Relaxed structures: amorphous Si95Y5 oxynitride with 62% N

A learned potential made each cell by melting and quenching, and DFT then relaxed it at 0 K.

A cell of the glass, with its volume free (N38O24Si39Y2), relaxed in r2SCAN+rVV10:
103
Lattice="10.8176 0 0 0 10.8176 0 0 0 10.8176" pbc="T T T"
N 1.944 6.411 0.167
N 4.849 6.73 0.226
Si 9.724 8.896 0.234
N 6.894 0.034 0.347
N 10.693 4.463 0.446
Si 5.505 9.857 0.455
O 10.119 1.996 0.649
Si 1.069 7.781 0.589
O 4.003 10.444 0.652
Si 9.645 5.814 0.835
Si 10.767 0.623 1.127
N 10.26 7.377 1.091
N 9.518 10.372 1.078
Si 2.923 0.728 1.171
N 1.411 0.239 1.536
N 4.656 3.584 1.455
O 2.107 8.388 1.646
Si 7.981 0.148 1.671
Si 5.268 7.17 1.784
N 5.708 8.792 1.797
Y 7.001 3.761 2.028
O 8.988 4.994 2.18
O 6.584 6.232 2.206
N 7.788 1.599 2.562
N 3.588 1.286 2.734
Si 4.515 2.651 2.806
O 7.886 9.802 2.864
O 4.278 6.984 3.01
Si 1.922 8.405 3.233
Si 6.415 9.294 3.28
O 8.701 7.317 3.399
Si 7.261 6.632 3.681
N 0.305 8.71 3.653
Si 4.023 0.105 3.948
N 5.776 2.704 3.889
Si 9.153 4.824 3.896
N 3.068 9.505 3.855
N 5.75 10.732 3.908
Si 6.853 1.308 3.981
O 2.148 6.971 4.028
Si 10.005 7.569 4.345
O 6.427 7.94 4.25
O 10.367 0.521 4.432
N 7.54 5.099 4.377
N 9.925 3.362 4.457
Si 3.718 6.835 4.546
N 10.372 5.863 4.582
O 1.849 4.123 4.908
Si 10.806 9.836 4.909
N 4.401 5.393 5.071
Si 9.594 1.781 5.158
Si 0.296 4.444 5.235
N 7.923 1.373 5.441
N 3.626 0.306 5.63
N 9.598 8.775 5.553
Si 2.863 9.564 5.586
Si 3.212 4.467 5.809
Y 6.111 3.941 5.925
O 1.292 9.885 5.905
N 3.508 7.977 6.008
N 3.974 3.117 6.426
O 5.836 1.371 6.657
Si 4.202 1.485 6.718
O 10.259 1.727 6.674
O 0.004 4.214 6.819
Si 7.291 0.674 7.029
N 2.615 5.47 7.119
Si 9.056 8.966 7.146
Si 2.921 7.193 7.437
N 7.625 9.855 7.473
Si 0.028 2.835 7.687
O 8.968 7.45 7.777
O 10.29 9.724 7.933
O 1.733 8.224 7.984
N 7.097 3.919 8.15
O 3.796 1.024 8.222
N 1.671 2.702 8.22
Si 2.185 4.355 8.311
Si 0.852 9.405 8.704
N 7.384 1.077 8.753
N 3.904 7.05 8.825
O 1.539 0.056 8.947
O 0.861 5.107 8.941
Si 2.456 1.375 9.045
O 9.932 2.884 9.013
N 6.731 6.582 9.001
Si 8.27 7.335 9.239
Si 6.916 2.63 9.297
Si 7.511 5.012 9.375
Si 7.26 10.179 9.417
Si 5.411 7.522 9.508
N 5.735 9.189 9.681
O 5.367 2.786 9.844
N 3.068 4.462 9.952
N 8.395 8.837 10.012
N 8.768 5.961 10.17
Si 3.466 6.22 10.255
N 0.462 8.875 10.267
Si 1.252 4.98 10.489
Si 9.633 3.229 10.556
N 7.876 3.509 10.588
N 2.913 1.88 10.666
Si 4.064 3.152 10.726

A cell of the glass, with its volume free (N38O22Si38Y2), relaxed in r2SCAN+rVV10:
100
Lattice="10.5922 0 0 0 10.5922 0 0 0 10.5922" pbc="T T T"
Si 3.613 8.777 0.029
N 4.31 10.382 0.043
N 9.965 7.67 0.109
Si 0.494 8.984 0.323
Si 7.896 10.46 0.339
N 9.958 2.759 0.369
Si 8.23 7.67 0.638
N 5.335 5.947 0.733
Si 10.369 1.172 0.911
O 8.912 0.521 1.443
Si 4.356 4.625 1.353
O 10.37 5.344 1.413
N 4.248 8.515 1.588
Si 4.904 10.121 1.576
O 6.617 10.568 1.567
Si 9.663 3.843 1.685
O 8.044 4.006 1.896
O 5.425 3.517 2.026
N 0.782 8.938 2.017
N 1.029 1.153 2.148
Si 4.583 6.857 2.088
N 3.483 5.599 2.415
N 8.146 7.87 2.385
Si 1.608 10.23 2.545
N 4.811 0.584 2.892
Si 6.804 3.558 2.852
N 10.345 3.204 3.085
Si 6.492 0.49 3.26
N 5.54 7.25 3.46
Y 10.178 7.388 3.481
N 7.093 1.985 3.667
Si 0.991 2.118 3.737
Si 7.048 8.065 3.691
N 2.654 10.142 3.853
O 2.797 2.225 3.989
Si 3.757 0.88 4.187
N 6.751 9.706 4.277
N 6.826 4.32 4.395
N 9.349 5.509 4.535
Si 9.971 3.935 4.619
N 0.57 0.736 4.957
Si 5.162 6.967 5.111
O 1.185 8.288 5.084
O 9.236 8.516 5.138
Si 1.532 9.919 5.141
Si 7.311 2.84 5.16
N 0.786 3.239 5.243
Si 7.791 5.486 5.207
N 6.947 7.034 5.42
O 8.888 2.996 5.477
N 4.856 0.767 5.59
O 1.573 5.772 5.567
Y 2.928 4.129 5.727
O 4.45 5.697 5.683
Si 5.779 9.843 5.738
N 4.722 8.484 5.952
Si 0.815 1.855 6.266
Si 1.296 7.11 6.323
O 2.37 9.994 6.488
N 6.635 2.675 6.737
Si 9.439 8.433 6.736
N 2.387 2.167 6.907
N 7.694 5.239 6.952
Si 3.457 8.915 7.044
Si 5.652 1.338 7.121
O 10.448 7.185 7.068
Si 7.146 6.82 7.296
N 6.463 10.359 7.278
N 2.478 7.573 7.48
O 10.072 9.692 7.562
N 8.031 8.208 7.667
N 0.107 1.51 7.862
Si 7.376 3.826 7.885
O 3.533 4.38 8.228
O 4.007 9.867 8.236
Si 1.665 2.044 8.398
O 8.738 3.18 8.483
O 6.11 6.756 8.545
N 4.876 1.84 8.595
Si 7.408 9.547 8.556
Si 9.915 0.263 8.701
N 1.154 3.491 9.118
Si 4.7 3.508 9.148
N 8.24 0.345 9.248
Si 3.899 0.577 9.215
N 6.251 4.229 9.185
Si 2.426 7.344 9.163
Si 10.043 3.538 9.394
O 2.42 1.133 9.496
Si 2.432 4.485 9.545
O 9.784 5.135 9.539
O 4.004 7.559 9.601
Si 6.3 5.851 9.947
N 1.678 5.996 9.873
N 1.966 8.671 10.144
N 0.056 10.56 10.273
N 7.383 8.931 10.35
Si 0.032 6.09 10.522
O 7.759 6.283 10.537
N 3.69 3.803 10.556

A cell of the glass, with its volume free (N36O23Si37Y2), relaxed in r2SCAN+rVV10:
98
Lattice="10.372 0 0 0 10.372 0 0 0 10.372" pbc="T T T"
N 8.994 1.558 0.096
N 2.154 8.436 0.223
N 0.066 3.55 0.339
O 8.412 8.435 0.4
Y 4.497 9.205 0.527
N 4.701 6.955 0.684
O 1.152 0.669 1.045
Si 7.537 1.456 1.004
Si 0.054 1.878 1.032
O 5.313 3.824 1.041
Y 0.386 7.247 1.752
O 7.476 2.813 1.884
Si 7.872 8.843 1.902
Si 0.174 4.153 1.965
O 6.686 5.554 2.113
Si 5.506 6.676 2.132
N 7.782 0.166 2.232
O 4.769 0.471 2.378
Si 6.299 3.877 2.37
N 1.815 4.627 2.368
N 6.222 8.36 2.404
N 0.092 2.537 2.626
N 9.601 5.335 2.692
N 9.144 8.216 2.802
O 2.875 2.207 2.902
Si 2.708 5.824 3.202
O 5.296 2.972 3.349
N 4.415 6.038 3.307
N 1.94 7.303 3.37
Si 5.412 9.614 3.366
Si 4.315 1.716 3.478
Si 2.129 3.43 3.618
O 3.997 8.917 3.658
O 7.25 4.118 3.823
Si 8.585 5.134 4.011
Si 7.81 0.283 4.058
O 0.382 0.414 4.246
Si 10.246 1.977 4.226
Si 8.994 7.933 4.434
N 6.204 0.132 4.547
N 8.572 1.713 4.521
Si 2.897 8.121 4.526
N 2.856 4.77 4.714
N 8.108 6.558 4.835
N 1.091 3.028 4.968
Si 7.57 2.979 5.039
N 4.013 1.36 5.109
Si 4.402 5.724 5.055
O 0.122 7.975 5.126
N 8.488 9.41 5.161
O 2.104 9.447 5.311
Si 0.339 9.587 5.331
N 8.887 4.035 5.387
N 3.695 7.189 5.734
O 6.339 2.481 5.873
N 5.739 5.294 5.88
Si 3.145 0.265 6.047
Si 1.779 4.244 6.038
Si 6.949 6.351 6.118
Si 5.558 0.96 6.187
N 6.432 7.912 6.627
N 4.408 9.712 6.587
Si 7.595 9.255 6.728
O 0.143 10.04 6.84
Si 9.352 4.383 6.915
N 0.518 5.112 6.902
Si 4.675 8.102 6.897
N 6.95 0.357 7.192
O 2.346 1.074 7.241
O 2.936 4.098 7.156
O 8.108 5.526 7.343
N 4.901 1.531 7.917
O 9.372 3.223 8.065
N 8.616 8.671 8.057
Si 10.29 9.047 8.102
N 1.045 7.723 8.168
Si 0.698 6.054 8.336
Si 3.331 1.52 8.491
N 4.159 7.552 8.538
Si 6.193 0.716 8.721
Si 3.242 4.38 8.754
Si 8.021 5.664 9.046
N 4.906 4.743 9.088
N 2.158 5.706 9.208
Si 2.506 7.456 9.176
O 2.883 2.871 9.314
O 9.654 5.955 9.257
N 6.867 6.831 9.319
O 0.348 10.035 9.299
Si 7.496 8.453 9.386
Si 5.167 6.445 9.521
O 3.049 0.318 9.647
N 6.274 9.588 9.595
Si 9.066 3.146 9.706
N 7.643 4.171 9.737
Si 5.983 3.567 9.963
N 6.379 1.817 10.059
Si 1.639 10.022 10.242

A cell of the glass, with its volume free (N38O22Si38Y2), relaxed in r2SCAN+rVV10:
100
Lattice="10.5253 0 0 0 10.5253 0 0 0 10.5253" pbc="T T T"
O 1.732 2.744 0.02
N 6.36 5.548 0.14
N 0.145 9.797 0.082
N 8.021 0.606 0.24
N 1.901 7.713 0.183
Si 1.849 9.502 0.173
N 5.593 9.665 0.339
Si 4.722 4.957 0.416
Si 2.823 1.658 0.587
N 8.543 3.748 0.705
Si 1.571 4.248 0.693
N 3.038 5.292 0.792
N 5.14 3.438 1.082
Si 9.419 10.45 1.064
O 8.773 6.316 1.206
Si 8.062 7.775 1.193
Si 7.653 5.091 1.273
N 2.455 0.145 1.366
Si 2.35 6.711 1.409
N 8.977 9.037 1.93
O 3.011 2.5 2.021
Si 5.71 9.081 1.973
O 9.863 1.141 2.15
N 6.617 7.597 2.122
O 0.986 4.214 2.218
Si 4.574 2.856 2.588
N 4.12 8.976 2.7
O 7.065 5.108 2.804
Si 3.506 0.057 2.851
N 4.893 1.172 2.911
O 4.595 6.418 2.999
N 2.029 6.99 2.986
N 6.679 9.844 3.209
O 7.408 1.942 3.269
Si 6.197 6.398 3.311
Y 1.268 2.086 3.385
Si 8.276 9.275 3.445
Si 8.95 1.525 3.536
Si 3.545 7.572 3.487
Si 6.301 0.846 3.826
N 4.593 3.954 3.788
N 2.623 0.477 4.215
O 8.505 7.849 4.234
N 9.006 0.006 4.343
Y 0.959 5.36 4.259
N 9.825 2.696 4.353
N 6.312 6.653 5.074
O 3.518 7.575 5.078
N 2.106 3.508 5.196
Si 3.873 3.674 5.223
O 6.412 0.882 5.476
Si 7.65 7.654 5.605
Si 3.483 0.798 5.659
O 4.338 2.203 5.804
O 0.718 6.655 5.908
Si 9.365 2.73 5.972
Si 8.847 10.201 6.035
O 8.42 4.071 6.188
N 4.449 9.959 6.197
O 10.016 9.075 6.289
N 7.381 9.201 6.256
N 4.151 4.944 6.448
Si 5.331 6.147 6.405
Si 3.672 8.463 6.421
O 8.559 6.714 6.58
Si 1.77 2.764 6.739
Si 6.075 10.259 6.681
N 8.85 1.236 6.769
Si 0.614 7.995 6.783
N 2.355 1.141 6.88
N 2.107 8.861 6.904
N 0.145 2.874 7.069
Si 8.199 5.293 7.207
O 4.756 7.464 7.219
O 6.501 5.441 7.514
Si 1.993 10.336 7.844
Si 10.021 1.585 8.04
O 2.496 3.535 7.973
Si 3.433 4.814 8.035
N 0.392 0.146 8.247
O 2.517 6.112 8.496
N 0.228 7.788 8.519
N 5.958 10.316 8.469
O 8.564 9.77 8.668
N 8.435 5.022 8.832
Si 10.089 9.365 9.015
N 4.673 4.395 9.231
Si 6.67 4.691 9.155
N 2.88 9.912 9.318
N 9.566 2.492 9.413
N 6.739 2.88 9.37
Si 1.232 6.666 9.39
Si 4.601 10.358 9.633
Si 7.174 9.829 9.742
Si 9.575 4.21 9.832
N 4.152 1.484 10.037
Si 5.182 2.787 9.999
N 0.533 5.14 10.102
O 7.695 8.299 10.248
Si 8.112 2.271 10.302

A cell of the glass, with its volume free (N36O23Si37Y2), relaxed in r2SCAN+rVV10:
98
Lattice="10.4602 0 0 0 10.4602 0 0 0 10.4602" pbc="T T T"
Si 7.189 0.142 0.12
N 5.768 1.165 0.05
N 3.148 10.036 0.051
O 2.157 4.129 0.338
Si 8.558 2.66 0.458
Y 2.173 8.015 0.477
Si 0.55 4.187 0.705
O 5.465 7.488 0.713
N 0.72 0.351 0.827
N 10.459 5.816 0.811
N 5.355 3.83 1.043
Si 2.439 0.516 1.262
Si 5.033 2.13 1.32
Si 8.551 8.28 1.412
N 7.265 9.481 1.445
N 3.302 1.981 1.486
Si 2.599 3.529 1.824
N 10.247 8.33 1.91
O 8.366 2.98 1.99
Si 6.227 8.143 2.006
Si 0.148 6.665 2.306
Si 0.396 9.956 2.319
N 0.904 3.644 2.361
N 7.641 7.219 2.422
O 1.766 6.541 2.603
Si 5.332 4.169 2.732
N 2.099 10.158 2.798
N 3.618 4.505 2.859
N 5.587 2.387 2.978
O 9.83 0.193 3.281
O 5.229 8.401 3.265
N 9.718 5.738 3.389
Si 7.984 6.019 3.601
Y 8.699 1.864 3.717
N 6.333 5.165 3.694
Si 2.676 5.647 3.718
Si 0.237 4.326 3.841
O 6.923 0.352 4.184
Si 5.906 1.654 4.435
O 3.502 6.816 4.366
O 1.017 8.673 4.423
Si 2.123 9.898 4.567
Si 4.507 8.011 4.722
N 9.668 3.446 4.797
N 1.687 4.745 4.788
N 8.771 8.863 5.219
O 6.933 2.614 5.311
N 7.842 6.263 5.269
N 3.623 9.393 5.323
O 4.749 1.271 5.44
Si 6.245 5.711 5.395
Si 7.585 9.999 5.523
Si 10.412 9.25 5.554
N 1.024 0.259 5.791
N 5.462 7.185 5.876
O 8.428 0.843 6.201
O 2.673 2.327 6.269
Si 2.129 3.911 6.282
Si 8.979 7.138 6.305
Si 9.77 4.065 6.361
N 6.159 9.633 6.419
Si 4.605 10.406 6.375
O 5.691 4.597 6.462
O 9.86 5.674 6.483
N 0.052 8.01 6.725
Si 7.596 2.156 6.775
Si 1.295 1.642 6.961
N 0.694 3.338 7.05
O 3.218 4.791 7.14
Si 6.202 8.074 7.167
N 8.537 3.401 7.38
N 7.854 7.729 7.569
O 6.584 1.532 7.837
Si 4.702 4.547 7.787
N 4.131 0.438 7.992
Si 0.615 8.524 8.169
O 2.159 8.999 8.294
O 5.241 8.063 8.485
N 1.308 1.042 8.646
Si 5.26 1.528 8.783
N 4.847 3.168 8.823
N 9.873 9.603 8.823
O 9.201 5.528 8.86
Si 8.359 8.706 8.895
Si 2.724 10.431 8.91
Si 8.828 3.978 8.953
N 5.497 5.516 9.046
O 7.143 9.717 9.217
O 0.64 7.31 9.299
Si 4.926 6.993 9.675
Si 10.341 0.542 9.764
N 7.501 3.616 9.928
Si 5.873 4.092 9.926
Si 9.784 6.545 9.929
O 3.363 6.804 9.911
N 9.981 3.303 10.13
N 8.591 7.687 10.267
N 8.688 1.022 10.412

A cell of the glass, with its volume free (N38O24Si39Y2), relaxed in r2SCAN+rVV10:
103
Lattice="10.5579 0 0 0 10.5579 0 0 0 10.5579" pbc="T T T"
N 10.202 6.84 0.139
N 6.863 10.346 0.096
Si 3.028 4.695 0.353
N 8.29 4.749 0.43
N 2.52 6.334 0.447
Si 3.911 7.365 0.398
N 4.454 0.929 0.561
O 3.629 8.91 0.687
Si 7.806 9.109 0.74
Si 10.397 8.528 0.777
N 9.356 9.922 0.795
Si 9.46 1.423 0.943
Si 3.127 10.438 0.955
N 0.624 1.545 1.139
Si 6.049 0.948 1.215
N 6.682 2.521 1.231
O 0.409 4.187 1.365
O 2.857 3.607 1.517
O 4.998 6.983 1.518
Si 9.356 4.26 1.73
Si 1.387 2.99 1.852
O 7.164 8.582 2.137
N 8.977 2.629 2.224
O 10.549 8.141 2.343
N 2.18 10.201 2.338
Si 5.776 7.859 2.645
Si 0.992 0.76 2.69
O 9.459 5.486 2.813
N 6.481 0.742 2.905
Si 7.318 2.384 2.961
N 1.662 2.198 3.318
Si 10.232 6.84 3.261
N 4.88 9.05 3.472
O 10.282 0.336 3.64
O 3.7 5.335 3.582
O 1.298 6.623 3.623
N 6.364 6.638 3.676
N 6.558 3.812 3.885
Si 5.455 5.195 4.023
Y 2.744 8.846 3.992
Si 6.02 10.166 4.174
O 9.149 7.41 4.313
Si 2.278 5.558 4.434
N 8.195 2.053 4.619
Si 7.562 7.389 4.687
Si 9.588 1.151 4.942
Si 1.752 2.692 4.93
N 1.208 4.306 4.929
N 7.147 9.064 5.03
O 5.448 0.547 5.415
Si 7.418 3.333 5.404
O 0.389 1.929 5.584
N 3.396 2.679 5.601
N 2.937 10.548 5.649
N 5.012 5.305 5.658
O 2.55 6.501 5.78
N 9.186 0.002 6.139
Si 4.1 1.15 6.117
N 1.056 8.592 6.07
Si 10.495 4.457 6.247
N 7.363 6.686 6.207
O 10.519 6.106 6.282
Si 4.474 3.852 6.366
N 8.675 4.225 6.359
N 6.051 3.043 6.48
Si 7.988 9.313 6.509
Si 5.737 6.43 6.713
Si 1.261 6.966 6.728
Si 10.319 9.516 6.813
Si 2.129 9.734 6.8
O 4.883 7.792 6.931
O 9.255 8.364 7.147
Si 7.942 5.538 7.35
N 0.839 3.785 7.55
N 4.398 1.59 7.894
Si 6.054 2.214 7.944
N 3.848 4.426 7.89
O 7.192 9.141 7.926
N 0.785 10.439 7.878
N 6.31 5.614 8.105
N 2.78 8.9 8.096
O 7.09 1.008 8.161
Si 2.133 4.658 8.222
Si 4.384 8.445 8.327
N 1.612 6.366 8.351
O 8.891 5.872 8.608
N 4.984 9.891 8.886
Y 0.471 2.118 9.041
Si 5.253 4.612 8.981
Si 6.625 10.223 8.964
N 6.328 3.269 9.233
Si 1.713 9.702 9.157
Si 4.081 0.712 9.374
O 4.516 7.282 9.449
O 2.066 3.998 9.749
N 2.439 0.457 9.915
N 8.987 2.175 10.044
Si 1.208 6.887 9.967
Si 8.695 6.259 10.187
N 1.148 8.616 10.244
O 7.817 7.668 10.438
Si 7.56 3.18 10.47
O 4.58 4.802 10.458
